Relaxed structures: Fd-3m SrPd2(111) on P21/c MoO2(10-1)

2 cells of SrPd2(111) on 2 of MoO2(10-1), with [10-1] along [101]; the film is strained by +1.4% and +0.5% in the plane and −0.7% along its normal. The learned potential PET-MAD placed the film on the substrate, for up to three pairs of terminations. DFT then relaxed up to 6 Å on each side of the interface, with the rest of the substrate held and the rest of the film rigid, and the same atoms of each slab alone.

The interface (20 Mo, 40 O, 24 Pd and 12 Sr atoms), relaxed in r2SCAN+rVV10:
96
Lattice="0 5.5687 0 -9.7303 0 0 0 0 40.32" pbc="T T F"
O -7.228 3.88 7.113
O -2.363 3.88 7.113
O -6.726 1.195 7.412
O -1.861 1.195 7.412
Mo -7.285 5.237 8.432
Mo -2.42 5.237 8.432
Mo -7.229 2.646 8.578
Mo -2.364 2.646 8.578
O -8.385 1.166 9.304
O -3.52 1.166 9.304
O -8.429 3.983 9.468
O -3.564 3.983 9.468
O -5.944 5.324 9.729
O -1.079 5.324 9.729
O -5.864 2.633 9.854
O -0.999 2.633 9.854
Mo -9.72 1.041 10.839
Mo -4.855 1.041 10.839
Mo -4.906 4.136 10.96
Mo -0.041 4.136 10.96
O -8.761 2.561 11.818
O -3.896 2.561 11.818
O -8.648 5.424 11.978
O -3.783 5.424 11.978
O -6.242 1.197 12.157
O -1.377 1.197 12.157
O -6.33 4.048 12.315
O -1.464 4.048 12.315
Mo -7.336 2.472 13.218
Mo -2.471 2.472 13.218
Mo -7.26 0.005 13.381
Mo -2.395 0.005 13.381
O -3.407 3.995 14.233
O -8.28 3.993 14.284
O -8.382 1.288 14.412
O -3.519 1.286 14.396
O -5.946 2.64 14.594
O -1.096 2.632 14.625
O -5.832 5.506 14.756
O -0.985 5.477 14.781
Mo -4.815 3.929 15.627
Mo -9.704 3.906 15.672
Mo -0.023 1.445 15.777
Mo -4.895 1.463 15.772
O -8.724 5.436 16.694
O -3.855 5.451 16.677
O -3.74 2.73 16.792
O -8.617 2.685 16.865
O -6.183 4.127 17.047
O -1.42 1.342 17.241
O -1.304 4.074 17.17
O -6.201 1.393 17.276
Mo -7.389 5.392 18.023
Mo -2.527 5.443 18.03
Mo -2.48 2.818 18.225
Mo -7.235 2.937 18.175
O -3.509 1.294 19.079
O -8.455 4.157 19.213
O -7.614 1.228 19.326
O -2.385 4.227 19.535
Sr -5.429 1.296 20.646
Pd -2.074 1.396 20.613
Pd -6.872 4.102 20.64
Sr -0.367 4.202 20.909
Pd -0.369 1.383 22.706
Pd -5.205 4.133 22.676
Pd -7.673 2.73 22.817
Pd -2.802 2.789 22.79
Pd -7.68 5.529 22.828
Pd -2.817 5.552 22.802
Sr -5.245 1.364 24.271
Sr -0.39 4.152 24.367
Pd -8.536 1.367 25.003
Pd -3.671 4.149 24.992
Sr -2.038 1.37 25.481
Sr -6.877 4.146 25.483
Pd -6.92 1.364 27.207
Pd -9.349 2.757 27.21
Pd -4.487 2.757 27.209
Pd -2.055 4.149 27.207
Pd -9.352 5.541 27.209
Pd -4.484 5.541 27.21
Sr -2.057 1.365 28.891
Sr -6.922 4.149 28.891
Pd -5.302 1.365 29.444
Pd -0.437 4.149 29.444
Sr -8.555 1.364 29.937
Sr -3.69 4.148 29.937
Pd -3.668 1.363 31.669
Pd -1.259 2.744 31.668
Pd -6.124 2.769 31.671
Pd -8.533 4.148 31.669
Pd -6.124 5.528 31.668
Pd -1.258 5.554 31.671
Sr -8.542 1.368 33.261
Sr -3.677 4.152 33.261

The strained slab of Fd-3m SrPd2(111) alone (24 Pd and 12 Sr atoms), relaxed in r2SCAN+rVV10:
36
Lattice="0 5.5687 0 -9.7303 0 0 0 0 25.6" pbc="T T F"
Pd -2.002 1.371 6.47
Pd -6.867 4.156 6.47
Sr -5.246 1.371 6.713
Sr -0.381 4.155 6.713
Pd -0.371 1.37 8.595
Pd -7.694 2.749 8.595
Pd -2.83 2.775 8.596
Pd -5.236 4.154 8.595
Pd -2.829 5.533 8.595
Pd -7.695 5.559 8.596
Sr -5.256 1.369 10.207
Sr -0.391 4.153 10.207
Pd -8.503 1.369 10.824
Pd -3.638 4.154 10.824
Sr -2.019 1.369 11.318
Sr -6.884 4.153 11.318
Pd -6.886 1.368 13.044
Pd -9.315 2.76 13.047
Pd -4.453 2.76 13.045
Pd -2.021 4.152 13.044
Pd -9.318 5.545 13.045
Pd -4.45 5.545 13.047
Sr -2.023 1.368 14.727
Sr -6.888 4.152 14.727
Pd -5.268 1.368 15.281
Pd -0.403 4.152 15.281
Sr -8.521 1.367 15.774
Sr -3.656 4.152 15.774
Pd -3.634 1.367 17.506
Pd -1.225 2.747 17.504
Pd -6.09 2.773 17.507
Pd -8.499 4.151 17.506
Pd -6.09 5.532 17.504
Pd -1.224 5.557 17.507
Sr -8.508 1.371 19.097
Sr -3.643 4.155 19.097

The interface (20 Mo, 40 O, 24 Pd and 12 Sr atoms), relaxed in r2SCAN+rVV10:
96
Lattice="0 5.5687 0 -9.7303 0 0 0 0 40.32" pbc="T T F"
O -7.228 3.88 6.587
O -2.363 3.88 6.587
O -6.726 1.195 6.885
O -1.861 1.195 6.885
Mo -7.285 5.237 7.905
Mo -2.42 5.237 7.905
Mo -7.229 2.646 8.052
Mo -2.364 2.646 8.052
O -8.385 1.166 8.778
O -3.52 1.166 8.778
O -8.429 3.983 8.941
O -3.564 3.983 8.941
O -5.944 5.324 9.203
O -1.079 5.324 9.203
O -5.864 2.633 9.328
O -0.999 2.633 9.328
Mo -9.72 1.041 10.312
Mo -4.855 1.041 10.312
Mo -4.906 4.136 10.434
Mo -0.041 4.136 10.434
O -8.761 2.561 11.292
O -3.896 2.561 11.292
O -8.648 5.424 11.452
O -3.783 5.424 11.452
O -6.242 1.197 11.631
O -1.377 1.197 11.631
O -6.33 4.048 11.789
O -1.464 4.048 11.789
Mo -7.336 2.472 12.692
Mo -2.471 2.472 12.692
Mo -7.26 0.005 12.855
Mo -2.395 0.005 12.855
O -8.283 3.995 13.754
O -3.418 3.994 13.751
O -8.39 1.283 13.872
O -3.525 1.284 13.871
O -5.981 2.649 14.116
O -1.115 2.649 14.118
O -5.858 5.48 14.277
O -0.993 5.479 14.28
Mo -9.698 3.916 15.138
Mo -4.832 3.914 15.136
Mo -0.003 1.449 15.219
Mo -4.869 1.453 15.217
O -8.7 5.458 16.241
O -3.842 5.457 16.218
O -8.615 2.699 16.324
O -3.746 2.699 16.331
O -6.13 1.296 16.791
O -1.265 1.313 16.795
O -6.125 4.074 16.753
O -1.26 4.06 16.757
Mo -7.332 5.463 17.531
Mo -2.47 5.463 17.484
Mo -7.286 2.695 17.579
Mo -2.431 2.696 17.612
O -2.691 1.244 18.932
O -7.537 1.281 18.947
O -2.672 4.131 18.942
O -7.522 4.093 18.957
Sr -8.041 2.677 20.882
Sr -3.183 5.482 20.892
Pd -5.653 1.311 22.819
Pd -0.787 1.297 22.818
Pd -3.239 2.696 22.837
Pd -5.654 4.08 22.819
Pd -0.786 4.095 22.818
Pd -8.103 5.479 22.837
Sr -8.092 2.695 24.389
Sr -3.228 5.482 24.39
Pd -1.606 2.696 25.024
Pd -6.472 5.481 25.025
Sr -4.855 2.699 25.537
Sr -9.72 5.479 25.535
Pd -7.286 1.304 27.235
Pd -2.424 1.304 27.234
Pd -9.723 2.696 27.232
Pd -7.289 4.088 27.234
Pd -2.421 4.088 27.235
Pd -4.857 5.48 27.232
Sr -4.858 2.693 28.923
Sr -9.723 5.478 28.923
Pd -8.105 2.694 29.442
Pd -3.24 5.478 29.442
Sr -1.626 2.693 30.035
Sr -6.491 5.477 30.035
Pd -8.916 1.311 31.642
Pd -4.05 1.294 31.643
Pd -6.496 2.691 31.64
Pd -8.915 4.078 31.643
Pd -4.051 4.095 31.642
Pd -1.63 5.475 31.64
Sr -1.629 2.692 33.518
Sr -6.494 5.476 33.518
Pd -4.873 2.699 33.767
Pd -0.008 5.483 33.767

The strained slab of Fd-3m SrPd2(111) alone (24 Pd and 12 Sr atoms), relaxed in r2SCAN+rVV10:
36
Lattice="0 5.5687 0 -9.7303 0 0 0 0 25.6" pbc="T T F"
Sr -8.125 2.709 6.474
Sr -3.259 5.493 6.474
Pd -5.686 1.321 8.085
Pd -0.821 1.308 8.085
Pd -3.265 2.708 8.088
Pd -5.686 4.092 8.085
Pd -0.821 4.105 8.085
Pd -8.13 5.492 8.088
Sr -8.123 2.705 9.826
Sr -3.258 5.489 9.826
Pd -1.64 2.706 10.312
Pd -6.505 5.49 10.312
Sr -4.888 2.705 10.871
Sr -0.022 5.489 10.871
Pd -7.317 1.312 12.563
Pd -2.454 1.312 12.562
Pd -0.023 2.704 12.56
Pd -7.319 4.097 12.562
Pd -2.452 4.097 12.563
Pd -4.888 5.488 12.56
Sr -4.889 2.702 14.251
Sr -0.024 5.486 14.251
Pd -8.136 2.702 14.769
Pd -3.27 5.487 14.769
Sr -1.657 2.701 15.362
Sr -6.522 5.485 15.362
Pd -8.947 1.319 16.97
Pd -4.081 1.302 16.971
Pd -6.526 2.699 16.968
Pd -8.946 4.086 16.971
Pd -4.081 4.103 16.97
Pd -1.661 5.484 16.968
Sr -1.66 2.7 18.846
Sr -6.525 5.485 18.846
Pd -4.904 2.707 19.094
Pd -0.038 5.491 19.094
